Relaxed crystal structures

Ga2GeSe (P-4m2), relaxed in r2SCAN+rVV10:
{"group": "P-4m2", "cell": {"a": 4.109, "c": 5.56}, "sites": [["Ga", "2g", 0, 0.5, 0.2238], ["Ge", "1a", 0, 0, 0], ["Se", "1c", 0.5, 0.5, 0.5]]}
